Relaxed structures from a DFT study of O on N's site at the threading mixed (a+c) dislocation in AlN (P63mc)

They can include metastable forms and reference structures, such as a clean host or a free molecule. Learned potentials proposed many of the starting structures, and made any amorphous part.

The defect in the dipole's cell (Al336N335O, charge -1), relaxed in r2SCAN:
672
Lattice="18.421 -18.8895 1.8583 18.7425 18.8895 -2.6399 0 0 9.9566" pbc="T T T"
N 22.874 11.664 -1.557
N 19.803 11.712 -1.452
N 16.678 11.758 -1.523
N 15.205 14.56 -1.475
Al 27.497 7.265 -1.38
Al 25.93 9.87 -1.264
N 18.412 14.445 -1.294
N 21.52 14.387 -1.3
Al 13.491 9.926 -1.187
Al 24.456 7.204 -1.072
Al 26.132 4.555 -1.029
Al 15.12 7.196 -1.02
Al 16.642 9.932 -0.981
Al 22.87 9.876 -1.007
Al 24.439 12.531 -1.027
Al 15.092 12.686 -1.033
N 20.384 17.111 -0.988
N 17.321 17.2 -0.976
Al 18.27 7.218 -0.901
Al 21.383 7.204 -0.916
Al 19.776 9.906 -0.913
Al 28.017 1.962 -0.751
Al 16.858 4.514 -0.806
Al 19.99 4.519 -0.772
Al 23.081 4.513 -0.835
Al 18.262 12.622 -0.838
Al 21.379 12.579 -0.843
Al 24.906 1.834 -0.65
Al 16.906 15.385 -0.663
Al 34.504 1.128 -0.616
Al 18.711 1.822 -0.576
Al 21.81 1.817 -0.594
Al 20.026 15.298 -0.604
Al 29.654 -0.662 -0.461
Al 23.621 -0.885 -0.369
Al 26.705 -0.837 -0.374
Al 31.117 1.758 -0.376
N 31.942 4.887 -0.305
Al 18.912 18.035 -0.283
N 30.327 -4.363 -0.118
Al 25.47 -3.583 -0.103
Al 9.437 0.45 -0.065
Al 33.353 3.765 -0.056
N 7.088 4.4 -0.014
Al 28.661 -3.478 0.119
Al 6.541 0.777 0.055
Al 3.482 0.875 0.061
Al 27.178 -6.279 0.177
Al 13.178 -3.665 0.24
N 8.83 7.07 0.298
Al 5.419 3.534 0.39
N 28.94 4.803 0.353
N 10.397 9.868 0.44
Al 30.33 -6.164 0.493
N 10.374 4.249 0.476
N 27.428 7.311 0.501
N 8.698 -4.651 0.629
Al 8.615 3.422 0.601
Al 30.535 3.944 0.575
N 11.968 7.086 0.638
N 25.882 9.91 0.621
Al 11.758 -6.344 0.715
Al 7.186 6.191 0.701
N 13.517 9.913 0.73
N 7.156 -7.262 0.791
N 24.426 7.216 0.815
N 26.083 4.563 0.852
Al 29.017 6.494 0.942
N 15.135 7.176 0.893
N 16.662 9.915 0.927
N 22.846 9.895 0.886
N 24.39 12.575 0.861
N 15.145 12.651 0.879
Al 10.246 -8.987 0.988
Al 10.253 -3.859 0.99
N 13.692 4.396 0.957
Al 10.362 6.103 1.035
N 18.282 7.205 1.004
N 21.38 7.202 0.982
N 19.775 9.911 0.988
Al 32.22 -3.308 1.083
N 32.766 -1.498 1.14
N 28.051 1.977 1.141
N 16.877 4.489 1.103
N 20.004 4.503 1.13
N 23.081 4.503 1.059
Al 27.458 9.053 1.061
N 18.264 12.633 1.07
N 21.354 12.605 1.055
Al 8.725 -6.398 1.203
N 5.794 -4.566 1.158
N 24.935 1.812 1.247
Al 11.936 8.945 1.172
N 16.89 15.394 1.246
N 29.688 -0.979 1.325
N 34.549 1.097 1.282
N 12.509 1.604 1.331
N 15.625 1.76 1.315
N 18.731 1.8 1.327
N 21.833 1.798 1.308
Al 25.999 6.351 1.322
Al 13.51 11.76 1.298
N 19.99 15.332 1.3
N 31.506 1.207 1.429
Al 27.676 3.775 1.399
Al 13.565 6.245 1.404
Al 15.077 9.009 1.429
Al 24.405 8.991 1.375
N 7.784 -1.962 1.499
N 20.551 -0.905 1.541
N 23.639 -0.908 1.53
N 26.724 -0.866 1.524
Al 12.172 3.432 1.54
Al 22.946 6.303 1.548
Al 21.328 8.994 1.545
Al 16.675 11.719 1.545
Al 22.89 11.661 1.531
N 4.713 -1.831 1.598
N 11.325 -1.325 1.638
N 14.365 -0.988 1.639
N 17.459 -0.912 1.575
Al 16.729 6.309 1.584
Al 19.855 6.31 1.628
Al 18.22 9.012 1.56
Al 19.804 11.698 1.625
Al 15.274 14.421 1.591
N 18.867 18.076 1.617
N 22.314 -14.388 1.716
N 19.201 -14.316 1.738
Al 7.355 -3.741 1.724
N 22.355 -3.619 1.743
Al 34.361 -0.709 1.71
Al 15.342 3.58 1.713
Al 24.661 3.621 1.655
N 19.256 -3.602 1.763
N 25.484 -3.612 1.806
N 9.412 0.481 1.796
Al 18.479 3.614 1.774
Al 21.586 3.608 1.757
N 33.356 3.789 1.807
Al 18.405 14.41 1.787
Al 21.509 14.365 1.783
Al 18.827 -17.949 1.948
N 16.137 -14.24 1.913
N 24.071 -11.751 1.933
N 20.927 -11.679 1.881
N 22.545 -9.023 1.941
N 20.942 -6.31 1.885
N 24.061 -6.333 1.92
N 16.183 -3.617 1.873
Al 31.284 -0.536 1.912
N 6.552 0.819 1.944
Al 23.431 0.913 1.949
Al 26.588 0.984 1.882
N 17.833 -11.621 1.987
N 19.431 -8.977 1.969
N 17.852 -6.284 1.972
Al 4.359 -3.638 1.968
N 28.653 -3.608 2.038
Al 14.141 0.839 2.013
N 3.506 0.905 1.96
Al 17.223 0.904 1.994
Al 20.32 0.909 1.981
Al 29.811 1.892 2.047
N 25.683 -9.06 2.054
N 16.356 -8.934 2.143
N 27.194 -6.322 2.085
N 13.153 -3.742 2.107
Al 33.055 1.987 2.084
Al 17.308 17.148 2.129
Al 20.356 17.083 2.09
Al 20.718 -15.286 2.221
N 14.783 -6.31 2.195
Al 19.042 -1.791 2.217
Al 22.133 -1.798 2.193
Al 25.237 -1.772 2.203
Al 28.332 -1.735 2.224
Al 11.173 0.523 2.181
Al 17.651 -15.214 2.319
N 14.79 -11.519 2.256
Al 15.964 -1.809 2.29
Al 9.488 -1.498 2.342
Al 6.331 -1.017 2.278
Al 3.231 -0.917 2.328
N 5.441 3.571 2.297
Al 22.463 -12.619 2.431
N 30.387 -6.201 2.414
Al 20.825 -4.499 2.386
Al 23.942 -4.505 2.405
Al 12.909 -1.952 2.4
Al 19.365 -12.563 2.464
Al 20.978 -9.897 2.521
N 13.27 -8.919 2.462
Al 19.407 -7.186 2.535
Al 22.504 -7.214 2.501
Al 17.751 -4.485 2.464
Al 27.093 -4.483 2.549
N 8.629 3.428 2.492
N 30.375 3.719 2.451
Al 17.898 -9.857 2.631
Al 24.094 -9.946 2.559
Al 25.631 -7.23 2.599
N 11.706 -6.309 2.594
N 7.211 6.209 2.61
Al 16.302 -12.501 2.656
N 11.722 -11.51 2.691
Al 27.236 -9.977 2.742
Al 16.351 -7.167 2.706
Al 14.723 -4.525 2.663
Al 8.186 1.586 2.651
Al 5.102 1.743 2.657
Al 2.025 1.815 2.664
Al 28.783 -7.167 2.828
N 10.129 -3.636 2.763
Al 31.925 4.613 2.811
N 28.967 6.372 2.827
N 8.834 8.899 2.799
Al 14.849 -9.79 2.896
N 10.191 -8.949 2.869
N 27.419 9 2.945
Al 13.293 -7.163 3.022
Al 30.363 -4.355 2.968
N 32.147 -3.475 2.961
Al 7.089 4.363 3.049
N 10.415 6.103 2.957
Al 13.307 -12.36 3.073
N 8.67 -6.337 3.082
Al 11.694 -4.522 3.104
N 11.966 8.927 3.089
N 25.943 6.308 3.213
N 13.535 11.748 3.219
Al 11.782 -9.785 3.284
N 27.564 3.658 3.292
N 13.592 6.226 3.314
N 15.097 8.997 3.34
N 24.368 8.971 3.266
N 12.15 3.442 3.431
N 22.904 6.28 3.445
Al 8.799 7.061 3.358
N 21.31 8.987 3.442
N 22.874 11.665 3.422
Al 10.249 -7.21 3.459
Al 29.119 4.615 3.526
N 16.725 6.292 3.49
N 19.831 6.291 3.529
N 18.223 9.002 3.464
Al 10.363 9.865 3.5
N 16.704 11.708 3.458
N 19.809 11.708 3.526
N 15.335 14.391 3.478
N 7.26 -3.652 3.591
N 34.289 -0.696 3.563
N 15.319 3.558 3.62
N 24.585 3.583 3.55
Al 10.42 4.279 3.561
Al 27.492 7.246 3.595
Al 8.816 -4.605 3.747
N 18.443 3.588 3.678
N 21.532 3.577 3.657
Al 11.949 7.1 3.699
Al 25.929 9.867 3.717
N 18.423 14.442 3.696
N 21.521 14.39 3.681
N 31.353 -0.548 3.756
N 26.463 0.923 3.788
N 29.558 1.264 3.8
Al 13.492 9.911 3.791
N 18.858 -17.919 3.852
Al 7.199 -7.236 3.89
N 4.298 -3.591 3.861
N 14.113 0.804 3.908
N 17.184 0.87 3.894
N 20.27 0.875 3.882
N 23.362 0.872 3.852
Al 24.45 7.207 3.908
Al 32.717 -1.636 3.998
N 33.033 2.069 3.957
Al 13.668 4.443 4.018
Al 26.104 4.565 3.957
Al 15.12 7.19 3.959
Al 16.653 9.904 4.006
Al 22.869 9.878 3.973
Al 24.439 12.531 3.953
Al 15.131 12.603 3.986
N 20.372 17.114 3.993
N 17.299 17.186 4.025
N 20.736 -15.256 4.124
N 18.997 -1.826 4.116
N 22.088 -1.834 4.095
N 25.188 -1.82 4.108
N 28.276 -1.751 4.115
N 11.154 0.555 4.057
Al 23.069 4.515 4.143
Al 18.272 7.21 4.08
Al 21.38 7.204 4.063
Al 19.778 9.903 4.066
Al 18.267 12.614 4.141
Al 21.38 12.58 4.137
N 17.659 -15.19 4.213
N 15.92 -1.849 4.186
N 9.427 -1.384 4.246
N 6.274 -0.96 4.181
N 3.18 -0.869 4.228
Al 27.936 1.968 4.237
Al 16.856 4.511 4.173
Al 19.986 4.517 4.207
N 22.473 -12.596 4.333
Al 5.806 -4.586 4.256
N 20.791 -4.524 4.286
N 23.917 -4.532 4.313
N 12.886 -2.01 4.279
Al 24.895 1.832 4.314
Al 16.878 15.355 4.325
N 19.362 -12.543 4.359
N 20.968 -9.889 4.42
N 19.378 -7.196 4.431
N 22.489 -7.224 4.404
N 17.705 -4.517 4.358
Al 34.487 1.029 4.391
Al 31.404 1.245 4.366
Al 12.509 1.673 4.401
Al 15.608 1.793 4.389
Al 18.709 1.82 4.402
Al 21.807 1.815 4.383
Al 20.022 15.299 4.379
N 16.284 -12.49 4.543
N 17.871 -9.853 4.523
N 24.1 -9.941 4.465
N 25.634 -7.242 4.51
N 14.659 -4.565 4.547
N 27.085 -4.502 4.462
Al 29.653 -0.592 4.464
N 8.136 1.649 4.543
Al 17.387 -16.997 4.602
N 16.3 -7.19 4.595
Al 7.73 -2.036 4.6
Al 20.532 -0.887 4.618
Al 23.621 -0.888 4.607
Al 26.698 -0.831 4.594
N 5.061 1.789 4.556
N 1.979 1.856 4.564
N 28.797 -7.197 4.744
Al 4.68 -1.862 4.676
Al 11.293 -1.207 4.735
Al 14.351 -0.946 4.717
Al 17.443 -0.887 4.653
N 31.844 4.689 4.689
Al 18.884 18.029 4.705
Al 19.235 -14.351 4.825
Al 22.333 -14.416 4.791
N 14.794 -9.828 4.783
Al 19.243 -3.586 4.843
Al 22.337 -3.601 4.817
N 13.238 -12.47 4.947
N 13.233 -7.203 4.907
N 30.352 -4.383 4.863
Al 25.459 -3.586 4.876
Al 9.438 0.45 4.912
Al 33.388 3.728 4.909
Al 16.181 -14.291 4.995
Al 24.064 -11.76 5.003
Al 20.938 -11.692 4.96
Al 22.538 -9.02 5.015
Al 20.934 -6.299 4.963
Al 24.043 -6.318 4.992
N 11.609 -4.607 4.974
Al 16.18 -3.593 4.96
Al 6.542 0.778 5.034
Al 3.483 0.874 5.042
N 7.086 4.399 4.964
Al 17.857 -11.643 5.071
Al 25.662 -9.053 5.123
Al 19.437 -8.978 5.051
Al 17.852 -6.278 5.057
Al 28.628 -3.521 5.054
N 11.733 -9.842 5.166
Al 16.368 -8.953 5.235
Al 27.169 -6.29 5.156
Al 13.176 -3.668 5.22
N 10.193 -7.253 5.339
Al 14.798 -6.298 5.292
N 8.827 7.064 5.275
Al 14.815 -11.603 5.364
Al 5.418 3.534 5.369
N 29.066 4.56 5.405
N 10.383 9.85 5.414
Al 30.316 -6.219 5.471
N 10.373 4.247 5.454
N 27.46 7.236 5.47
Al 13.305 -8.954 5.56
N 8.697 -4.652 5.609
Al 8.614 3.421 5.579
N 11.967 7.083 5.617
N 25.898 9.883 5.6
Al 11.756 -6.349 5.696
Al 32.12 -3.69 5.697
Al 7.184 6.189 5.679
N 13.512 9.908 5.707
Al 11.784 -11.593 5.799
N 7.155 -7.262 5.772
N 32.74 -1.792 5.843
Al 30.635 3.676 5.801
N 26.11 4.527 5.843
N 24.441 7.201 5.797
N 24.395 12.565 5.84
N 13.692 4.396 5.935
Al 29.043 6.364 5.886
N 15.135 7.177 5.873
N 16.654 9.928 5.914
N 22.851 9.89 5.866
N 15.102 12.679 5.895
Al 10.247 -8.996 5.973
Al 10.253 -3.861 5.974
N 23.083 4.501 6.038
Al 10.361 6.101 6.013
N 18.281 7.209 5.984
N 21.383 7.203 5.961
Al 27.475 9.001 6.029
N 19.773 9.915 5.967
N 18.251 12.64 6.045
N 21.35 12.604 6.034
N 5.793 -4.565 6.138
N 28.017 1.842 6.128
N 31.219 1.875 6.132
N 16.877 4.489 6.082
N 20.004 4.504 6.109
Al 8.726 -6.4 6.183
N 24.921 1.803 6.22
Al 11.93 8.941 6.151
N 16.807 15.403 6.232
N 29.75 -0.809 6.33
N 34.411 1.067 6.286
N 12.509 1.603 6.31
N 15.624 1.759 6.293
N 18.73 1.8 6.305
N 21.828 1.798 6.286
Al 26.014 6.322 6.307
Al 13.477 11.755 6.282
N 19.966 15.333 6.282
Al 27.677 3.652 6.387
Al 13.565 6.244 6.383
Al 15.073 9.012 6.41
Al 24.411 8.981 6.353
N 17.33 -16.964 6.501
N 7.782 -1.962 6.479
N 20.549 -0.906 6.519
N 23.638 -0.91 6.508
N 26.711 -0.872 6.493
Al 12.172 3.431 6.518
Al 22.95 6.301 6.527
Al 18.215 9.02 6.54
Al 21.328 8.996 6.523
Al 22.889 11.658 6.509
Al 16.65 11.75 6.528
Al 15.061 14.544 6.522
N 4.708 -1.829 6.578
N 11.323 -1.328 6.617
N 14.363 -0.991 6.618
N 17.457 -0.913 6.553
Al 34.194 -0.803 6.587
Al 24.658 3.613 6.633
Al 16.728 6.311 6.563
Al 19.856 6.313 6.607
Al 19.794 11.705 6.603
N 18.854 18.081 6.599
N 22.313 -14.388 6.695
N 19.2 -14.321 6.719
Al 7.355 -3.741 6.703
N 19.254 -3.605 6.742
N 22.352 -3.62 6.721
Al 15.342 3.58 6.692
Al 21.585 3.608 6.736
N 25.476 -3.614 6.784
N 9.411 0.481 6.775
Al 18.479 3.614 6.753
N 33.356 3.835 6.802
Al 18.354 14.422 6.753
Al 21.495 14.366 6.76
Al 18.831 -17.96 6.937
N 16.137 -14.246 6.884
N 24.07 -11.751 6.912
N 20.925 -11.68 6.86
N 19.427 -8.979 6.947
N 22.543 -9.024 6.919
N 20.939 -6.312 6.863
N 24.057 -6.334 6.897
Al 4.358 -3.637 6.948
N 16.18 -3.621 6.852
N 6.548 0.819 6.923
N 3.494 0.905 6.94
Al 23.419 0.91 6.93
Al 26.528 0.956 6.894
Al 29.67 1.021 6.859
N 17.829 -11.626 6.963
N 25.681 -9.059 7.033
N 17.846 -6.29 6.951
N 28.637 -3.57 6.951
Al 31.297 -1.652 7.042
Al 14.14 0.838 6.991
Al 17.221 0.903 6.972
Al 20.317 0.909 6.96
N 16.344 -8.953 7.122
N 27.189 -6.314 7.063
N 13.15 -3.747 7.087
Al 32.909 2.043 7.064
Al 20.344 17.086 7.066
Al 17.273 17.169 7.077
Al 20.718 -15.287 7.201
N 14.768 -11.574 7.241
N 14.777 -6.32 7.175
Al 19.04 -1.793 7.195
Al 22.131 -1.8 7.172
Al 25.228 -1.782 7.189
Al 28.303 -1.716 7.186
Al 11.172 0.522 7.16
Al 17.648 -15.23 7.288
Al 15.962 -1.812 7.268
Al 9.485 -1.494 7.319
Al 6.328 -1.016 7.257
Al 3.223 -0.917 7.308
N 5.438 3.571 7.276
Al 19.363 -12.566 7.441
Al 22.462 -12.62 7.409
N 13.261 -8.945 7.441
N 30.327 -6.269 7.38
Al 17.749 -4.489 7.442
Al 20.824 -4.501 7.365
Al 23.937 -4.508 7.387
Al 12.907 -1.956 7.379
Al 20.976 -9.898 7.499
Al 24.092 -9.946 7.537
Al 19.405 -7.188 7.513
Al 22.501 -7.215 7.48
Al 27.091 -4.465 7.529
N 31.863 -3.63 7.512
N 8.627 3.428 7.47
O 30.494 4.058 7.549
Al 16.308 -12.514 7.637
Al 17.896 -9.861 7.609
Al 25.627 -7.227 7.578
N 11.705 -6.321 7.574
Al 14.72 -4.532 7.642
Al 8.184 1.587 7.63
Al 5.096 1.743 7.635
Al 2.006 1.813 7.642
N 7.211 6.209 7.588
N 11.719 -11.574 7.667
Al 27.228 -9.987 7.722
Al 16.346 -7.178 7.683
N 10.129 -3.646 7.745
N 10.199 -8.977 7.85
Al 28.753 -7.199 7.82
Al 32.054 4.8 7.83
N 28.972 6.42 7.762
N 8.836 8.899 7.78
Al 14.837 -9.823 7.87
Al 30.271 -4.431 7.924
N 10.416 6.104 7.936
N 27.421 9.005 7.914
Al 13.287 -12.471 8.006
Al 13.29 -7.182 8
Al 7.088 4.363 8.027
N 8.673 -6.35 8.06
Al 11.693 -4.533 8.084
N 11.967 8.93 8.067
N 25.962 6.302 8.196
N 24.372 8.967 8.243
N 13.522 11.761 8.198
Al 11.783 -9.835 8.262
N 27.616 3.634 8.251
N 13.593 6.229 8.293
Al 8.8 7.062 8.338
N 15.093 9.007 8.319
Al 10.251 -7.231 8.436
N 12.151 3.443 8.409
N 22.909 6.278 8.422
N 18.215 9.016 8.443
N 21.309 8.988 8.42
N 34.288 -0.615 8.506
N 24.603 3.581 8.525
Al 10.421 4.281 8.541
Al 29.072 4.714 8.48
N 16.725 6.296 8.468
N 19.831 6.296 8.507
Al 10.368 9.872 8.483
N 7.259 -3.658 8.569
N 15.32 3.56 8.598
N 21.539 3.579 8.636
Al 8.814 -4.615 8.724
N 31.249 -0.945 8.659
N 29.547 1.077 8.705
N 18.445 3.59 8.656
Al 11.95 7.104 8.677
N 18.823 -17.925 8.836
N 4.292 -3.595 8.841
N 23.368 0.877 8.833
N 26.481 0.933 8.796
Al 7.205 -7.254 8.866
N 14.114 0.806 8.886
N 17.186 0.872 8.872
N 20.273 0.878 8.861
N 11.153 0.556 9.035
N 32.936 2.07 8.954
Al 13.669 4.444 8.996
N 20.73 -15.259 9.102
N 18.998 -1.823 9.094
N 22.088 -1.831 9.073
N 25.182 -1.816 9.089
N 28.235 -1.769 9.056
N 17.645 -15.201 9.18
Al 5.804 -4.592 9.233
N 15.922 -1.846 9.164
N 9.427 -1.385 9.223
N 6.273 -0.963 9.159
N 3.174 -0.871 9.207
N 22.473 -12.597 9.311
N 19.363 -12.547 9.336
N 17.708 -4.512 9.335
N 20.794 -4.522 9.265
N 23.922 -4.531 9.293
N 12.888 -2.007 9.257
N 20.971 -9.89 9.398
N 24.101 -9.94 9.444
N 19.381 -7.194 9.409
N 22.492 -7.223 9.383
N 27.102 -4.489 9.443
Al 32.781 -1.046 9.367
Al 12.51 1.674 9.379
Al 15.609 1.795 9.367
N 16.298 -12.479 9.525
N 17.878 -9.848 9.501
N 25.638 -7.239 9.489
N 14.662 -4.559 9.525
N 8.135 1.648 9.52
N 5.061 1.789 9.534
N 1.979 1.858 9.539
Al 17.323 -17.014 9.559
N 16.308 -7.178 9.57
Al 7.73 -2.039 9.577
Al 17.444 -0.885 9.631
Al 20.533 -0.885 9.596
N 28.799 -7.196 9.738
Al 4.677 -1.864 9.654
Al 11.294 -1.206 9.713
Al 14.352 -0.943 9.694
Al 19.227 -14.358 9.798
Al 22.33 -14.417 9.769
N 14.81 -9.793 9.751
Al 19.246 -3.583 9.821
Al 22.341 -3.599 9.795
N 13.267 -12.375 9.876
Al 20.939 -11.693 9.938
N 13.237 -7.192 9.883
Al 20.937 -6.297 9.941
Al 16.183 -3.589 9.936
Al 16.201 -14.28 9.983
Al 24.065 -11.76 9.981
Al 19.442 -8.975 10.029
Al 22.54 -9.019 9.994
Al 17.858 -6.271 10.034
Al 24.047 -6.316 9.971
N 11.612 -4.604 9.952
Al 17.868 -11.636 10.052
N 11.739 -9.819 10.141
Al 25.665 -9.05 10.101
Al 16.381 -8.935 10.211
Al 14.841 -11.551 10.328
N 10.193 -7.246 10.315
Al 14.803 -6.291 10.268
Al 13.312 -8.939 10.534
Al 11.791 -11.561 10.766
N 17.34 -16.93 11.454
